Relaxed structures from a DFT study of the Ni adatom on Al-terminated D513 Ni2Al3(0001)

They can include metastable forms and reference structures, such as a clean host or a free molecule. Learned potentials proposed many of the starting structures, and made any amorphous part.

A slab (Al54Ni37), relaxed in r2SCAN with the first 36 atoms held:
91
Lattice="-6.009 10.4079 0 -12.018 0 0 0 0 23" pbc="T T F"
Al -10.015 1.156 6.5
Al -6.009 1.156 6.5
Al -2.003 1.156 6.5
Al -12.018 4.626 6.5
Al -8.012 4.626 6.5
Al -4.006 4.626 6.5
Al -14.021 8.095 6.5
Al -10.015 8.095 6.5
Al -6.009 8.095 6.5
Ni -12.018 2.313 7.5
Ni -8.012 2.313 7.5
Ni -4.006 2.313 7.5
Ni -14.021 5.782 7.5
Ni -10.015 5.782 7.5
Ni -6.009 5.782 7.5
Ni -16.024 9.252 7.5
Ni -12.018 9.252 7.5
Ni -8.012 9.252 7.5
Al -8.012 0 8.211
Al -4.006 0 8.211
Al 0 0 8.211
Al -10.015 3.469 8.211
Al -6.009 3.469 8.211
Al -2.003 3.469 8.211
Al -12.018 6.939 8.211
Al -8.012 6.939 8.211
Al -4.006 6.939 8.211
Ni -10.015 1.156 8.923
Ni -6.009 1.156 8.923
Ni -2.003 1.156 8.923
Ni -12.018 4.626 8.923
Ni -8.012 4.626 8.923
Ni -4.006 4.626 8.923
Ni -14.021 8.095 8.923
Ni -10.015 8.095 8.923
Ni -6.009 8.095 8.923
Al -12.016 2.314 9.895
Al -8.014 2.314 9.896
Al -4.006 2.313 9.893
Al -14.028 5.786 9.894
Al -10.015 5.78 9.896
Al -6.002 5.786 9.894
Al -16.024 9.243 9.894
Al -12.018 9.251 9.893
Al -8.012 9.251 9.893
Al -10.016 1.131 11.366
Al -5.999 1.151 11.364
Al -2.013 1.15 11.364
Al -12.039 4.638 11.366
Al -7.99 4.638 11.366
Al -4.006 4.619 11.374
Al -14.016 8.098 11.374
Al -10.015 8.106 11.364
Al -6.015 8.098 11.374
Ni -12.04 2.299 12.305
Ni -7.99 2.299 12.305
Ni -4.006 2.312 12.308
Ni -14.015 5.778 12.316
Ni -10.015 5.807 12.305
Ni -6.016 5.778 12.317
Ni -16.024 9.258 12.317
Ni -12.017 9.251 12.308
Ni -8.013 9.251 12.308
Al -10.015 3.468 12.847
Al -8.012 0.001 13.123
Al -4.006 -0.001 13.104
Al -0.001 0.001 13.123
Al -6.01 3.468 13.123
Al -2.002 3.468 13.124
Al -12.017 6.937 13.124
Al -8.014 6.938 13.123
Al -4.006 6.938 13.107
Ni -10.015 1.18 13.81
Ni -6.01 1.157 13.788
Ni -2.002 1.156 13.788
Ni -11.997 4.613 13.81
Ni -8.033 4.613 13.811
Ni -4.006 4.623 13.8
Ni -14.019 8.095 13.8
Ni -10.015 8.093 13.788
Ni -6.011 8.096 13.8
Al -12.048 2.295 14.739
Al -7.983 2.295 14.739
Al -4.006 2.301 14.686
Al -14.035 5.789 14.688
Al -10.015 5.816 14.739
Al -5.996 5.79 14.688
Al -16.024 9.236 14.688
Al -12.008 9.257 14.686
Al -8.022 9.256 14.687
Ni -10.015 3.469 15.141

A slab (Al54Ni37), relaxed in r2SCAN with the first 36 atoms held:
91
Lattice="-6.009 10.4079 0 -12.018 0 0 0 0 23" pbc="T T F"
Al -10.015 1.156 6.5
Al -6.009 1.156 6.5
Al -2.003 1.156 6.5
Al -12.018 4.626 6.5
Al -8.012 4.626 6.5
Al -4.006 4.626 6.5
Al -14.021 8.095 6.5
Al -10.015 8.095 6.5
Al -6.009 8.095 6.5
Ni -12.018 2.313 7.5
Ni -8.012 2.313 7.5
Ni -4.006 2.313 7.5
Ni -14.021 5.782 7.5
Ni -10.015 5.782 7.5
Ni -6.009 5.782 7.5
Ni -16.024 9.252 7.5
Ni -12.018 9.252 7.5
Ni -8.012 9.252 7.5
Al -8.012 0 8.211
Al -4.006 0 8.211
Al 0 0 8.211
Al -10.015 3.469 8.211
Al -6.009 3.469 8.211
Al -2.003 3.469 8.211
Al -12.018 6.939 8.211
Al -8.012 6.939 8.211
Al -4.006 6.939 8.211
Ni -10.015 1.156 8.923
Ni -6.009 1.156 8.923
Ni -2.003 1.156 8.923
Ni -12.018 4.626 8.923
Ni -8.012 4.626 8.923
Ni -4.006 4.626 8.923
Ni -14.021 8.095 8.923
Ni -10.015 8.095 8.923
Ni -6.009 8.095 8.923
Al -12.026 2.318 9.897
Al -8.004 2.318 9.897
Al -4.006 2.316 9.895
Al -14.024 5.781 9.895
Al -10.015 5.781 9.895
Al -6.006 5.781 9.895
Al -16.024 9.242 9.897
Al -12.019 9.252 9.895
Al -8.011 9.252 9.895
Al -10.015 1.157 11.308
Al -6.001 1.159 11.371
Al -2.011 1.159 11.371
Al -12.025 4.631 11.371
Al -8.005 4.631 11.371
Al -4.006 4.626 11.378
Al -14.019 8.087 11.371
Al -10.015 8.095 11.37
Al -6.011 8.086 11.371
Ni -12.021 2.315 12.328
Ni -8.009 2.315 12.328
Ni -4.006 2.316 12.314
Ni -14.023 5.781 12.314
Ni -10.015 5.792 12.307
Ni -6.007 5.781 12.314
Ni -16.024 9.248 12.328
Ni -12.009 9.246 12.307
Ni -8.021 9.246 12.307
Al -4.006 0.004 13.129
Al -14.017 3.467 13.133
Al -10.015 3.485 13.059
Al -6.013 3.467 13.133
Al -16.024 6.943 13.133
Al -12.021 6.937 13.129
Al -8.009 6.937 13.128
Al -14.007 10.4 13.059
Al -6.023 10.4 13.059
Ni -10.015 1.156 13.655
Ni -6.02 1.156 13.797
Ni -1.992 1.156 13.797
Ni -12.012 4.617 13.797
Ni -8.018 4.617 13.797
Ni -4.006 4.626 13.805
Ni -14.026 8.104 13.797
Ni -10.015 8.095 13.799
Ni -6.004 8.104 13.797
Al -11.994 2.299 14.749
Al -8.036 2.3 14.748
Al -4.006 2.305 14.693
Al -14.014 5.786 14.693
Al -10.015 5.77 14.689
Al -6.016 5.786 14.693
Al -16.024 9.279 14.748
Al -12.029 9.258 14.689
Al -8.002 9.258 14.689
Ni -10.016 1.157 15.86
